Relaxed structures from a DFT study of these cases:
- As in place of one Ru atom 1.3 Å below the Al-terminated RuAl(100) surface
- As in place of one Ru atom 4.3 Å below the Al-terminated RuAl(100) surface

They can include metastable forms, forms that only their symmetry keeps from distorting, and reference structures, such as a clean host or a free molecule. Many lattices were held, and may come from another functional. Learned potentials proposed many of the starting structures, and made any amorphous part.

A slab (40 Al, 1 As and 31 Ru atoms), relaxed in rev-vdW-DF2 with the first 24 atoms held:
72
Lattice="8.4615 0 0 0 8.4615 0 0 0 25.5" pbc="T T F"
Al 0 0 5.5
Al 4.231 0 5.5
Al 2.115 2.115 5.5
Al 6.346 2.115 5.5
Al 0 4.231 5.5
Al 4.231 4.231 5.5
Al 2.115 6.346 5.5
Al 6.346 6.346 5.5
Ru 2.115 0 6.996
Ru 6.346 0 6.996
Ru 0 2.115 6.996
Ru 4.231 2.115 6.996
Ru 2.115 4.231 6.996
Ru 6.346 4.231 6.996
Ru 0 6.346 6.996
Ru 4.231 6.346 6.996
Al 0 0 8.492
Al 4.231 0 8.492
Al 2.115 2.115 8.492
Al 6.346 2.115 8.492
Al 0 4.231 8.492
Al 4.231 4.231 8.492
Al 2.115 6.346 8.492
Al 6.346 6.346 8.492
Ru 2.116 0 9.993
Ru 6.346 0 9.99
Ru 0 2.115 9.99
Ru 4.231 2.115 9.99
Ru 2.115 4.231 9.99
Ru 6.346 4.231 9.977
Ru 0 6.347 9.99
Ru 4.231 6.346 9.99
Al 0.032 0 11.473
Al 4.2 0 11.473
Al 2.116 2.084 11.473
Al 6.346 2.142 11.473
Al 4.258 4.231 11.474
Al 8.435 4.231 11.474
Al 6.346 6.319 11.474
Al 2.116 6.377 11.473
Ru 6.347 0 12.889
Ru 2.116 4.231 12.889
Ru 0.001 2.115 12.993
Ru 4.231 2.115 12.993
Ru 6.347 4.23 13.008
Ru 0 6.347 12.993
Ru 4.231 6.346 12.993
Ru 2.116 0 13.105
Al 4.405 0 14.379
Al 8.289 0 14.379
Al 6.347 2.094 14.446
Al 2.116 2.289 14.379
Al 0.023 4.231 14.446
Al 4.21 4.231 14.446
Al 2.116 6.172 14.379
Al 6.347 6.368 14.446
As 2.118 8.46 15.691
Ru 0.06 2.056 16.048
Ru 4.172 2.056 16.049
Ru 6.347 4.231 16.005
Ru 0.061 6.406 16.049
Ru 4.171 6.407 16.05
Ru 6.347 0 16.07
Ru 2.117 4.231 16.07
Al 6.347 2.132 17.269
Al 4.249 4.231 17.269
Al 8.446 4.231 17.268
Al 6.347 6.329 17.268
Al 4.255 0 17.453
Al 8.441 0 17.451
Al 2.116 2.137 17.451
Al 2.116 6.323 17.453

A slab (40 Al, 1 As and 31 Ru atoms), relaxed in rev-vdW-DF2 with the first 24 atoms held:
72
Lattice="8.4615 0 0 0 8.4615 0 0 0 25.5" pbc="T T F"
Al 0 0 5.5
Al 4.231 0 5.5
Al 2.115 2.115 5.5
Al 6.346 2.115 5.5
Al 0 4.231 5.5
Al 4.231 4.231 5.5
Al 2.115 6.346 5.5
Al 6.346 6.346 5.5
Ru 2.115 0 6.996
Ru 6.346 0 6.996
Ru 0 2.115 6.996
Ru 4.231 2.115 6.996
Ru 2.115 4.231 6.996
Ru 6.346 4.231 6.996
Ru 0 6.346 6.996
Ru 4.231 6.346 6.996
Al 0 0 8.492
Al 4.231 0 8.492
Al 2.115 2.115 8.492
Al 6.346 2.115 8.492
Al 0 4.231 8.492
Al 4.231 4.231 8.492
Al 2.115 6.346 8.492
Al 6.346 6.346 8.492
Ru 2.115 0 9.98
Ru 6.346 0 9.985
Ru 4.232 2.117 9.985
Ru 8.46 2.117 9.985
Ru 2.115 4.231 9.985
Ru 6.346 4.231 9.985
Ru 4.233 6.344 9.985
Ru 8.46 6.344 9.985
Al 4.238 0 11.463
Al 8.455 0 11.464
Al 2.115 2.122 11.464
Al 6.346 2.128 11.483
Al 4.243 4.231 11.483
Al 8.449 4.231 11.483
Al 2.115 6.339 11.464
Al 6.346 6.334 11.483
Ru 6.346 0 12.946
Ru 2.115 4.231 12.946
Ru 2.115 0 12.957
Ru 0.019 2.095 12.972
Ru 4.211 2.096 12.972
Ru 6.346 4.23 12.996
Ru 0.02 6.366 12.972
Ru 4.211 6.366 12.972
Al 6.346 2.09 14.429
Al 0.025 4.231 14.429
Al 4.205 4.231 14.429
Al 6.346 6.371 14.429
Al 4.247 0 14.461
Al 8.444 0 14.461
Al 2.115 2.132 14.461
Al 2.115 6.329 14.461
Ru 0.002 2.113 15.954
Ru 4.229 2.113 15.955
Ru 6.346 4.23 16.013
Ru 0.002 6.348 15.954
Ru 4.228 6.348 15.955
Ru 6.346 -0.001 16.059
Ru 2.115 4.231 16.059
Al 0.139 0 17.247
Al 4.091 0 17.247
Al 2.115 1.976 17.247
Al 2.115 6.486 17.247
Al 6.346 2.105 17.266
Al 0.01 4.23 17.266
Al 4.22 4.23 17.266
Al 6.346 6.356 17.266
As 2.115 0 18.939

A slab (40 Al, 1 As and 31 Ru atoms), relaxed in rev-vdW-DF2 with the first 24 atoms held:
72
Lattice="8.4615 0 0 0 8.4615 0 0 0 25.5" pbc="T T F"
Al 0 0 5.5
Al 4.231 0 5.5
Al 2.115 2.115 5.5
Al 6.346 2.115 5.5
Al 0 4.231 5.5
Al 4.231 4.231 5.5
Al 2.115 6.346 5.5
Al 6.346 6.346 5.5
Ru 2.115 0 6.996
Ru 6.346 0 6.996
Ru 0 2.115 6.996
Ru 4.231 2.115 6.996
Ru 2.115 4.231 6.996
Ru 6.346 4.231 6.996
Ru 0 6.346 6.996
Ru 4.231 6.346 6.996
Al 0 0 8.492
Al 4.231 0 8.492
Al 2.115 2.115 8.492
Al 6.346 2.115 8.492
Al 0 4.231 8.492
Al 4.231 4.231 8.492
Al 2.115 6.346 8.492
Al 6.346 6.346 8.492
Ru 0 2.117 9.928
Ru 4.23 6.347 9.928
Ru 2.114 0.001 10.005
Ru 6.346 0.001 10.004
Ru 4.23 2.116 9.996
Ru 2.115 4.232 10.005
Ru 6.346 4.232 10.004
Ru 0 6.347 10.102
Al -0.001 0.158 11.406
Al 8.46 4.076 11.405
Al 2.271 6.348 11.406
Al 6.189 6.347 11.406
Al 4.231 0.007 11.505
Al 2.12 2.117 11.506
Al 6.34 2.117 11.505
Al 4.23 4.227 11.505
As -0.001 6.349 12.787
Ru 4.229 2.118 13.01
Ru 8.46 2.119 13.027
Ru 2.054 4.295 13.004
Ru 6.405 4.294 13.005
Ru 4.23 6.35 13.027
Ru 2.054 8.404 13.005
Ru 6.406 8.403 13.005
Al 4.229 0.007 14.488
Al 2.117 2.119 14.487
Al 6.341 2.119 14.487
Al 4.228 4.232 14.487
Al 8.46 0.079 14.577
Al 8.459 4.161 14.576
Al 6.269 6.35 14.577
Al 2.188 6.351 14.577
Ru 4.228 2.12 16.054
Ru 8.459 2.12 16.118
Ru 2.102 4.246 16.062
Ru 6.355 4.246 16.063
Ru 4.228 6.351 16.118
Ru 8.459 6.35 16.13
Ru 2.101 8.455 16.064
Ru 6.355 8.454 16.064
Al 4.229 0.018 17.318
Al 2.127 2.12 17.319
Al 6.33 2.119 17.318
Al 4.228 4.221 17.319
Al 8.46 0.014 17.365
Al 8.46 4.226 17.364
Al 2.122 6.35 17.365
Al 6.334 6.35 17.365
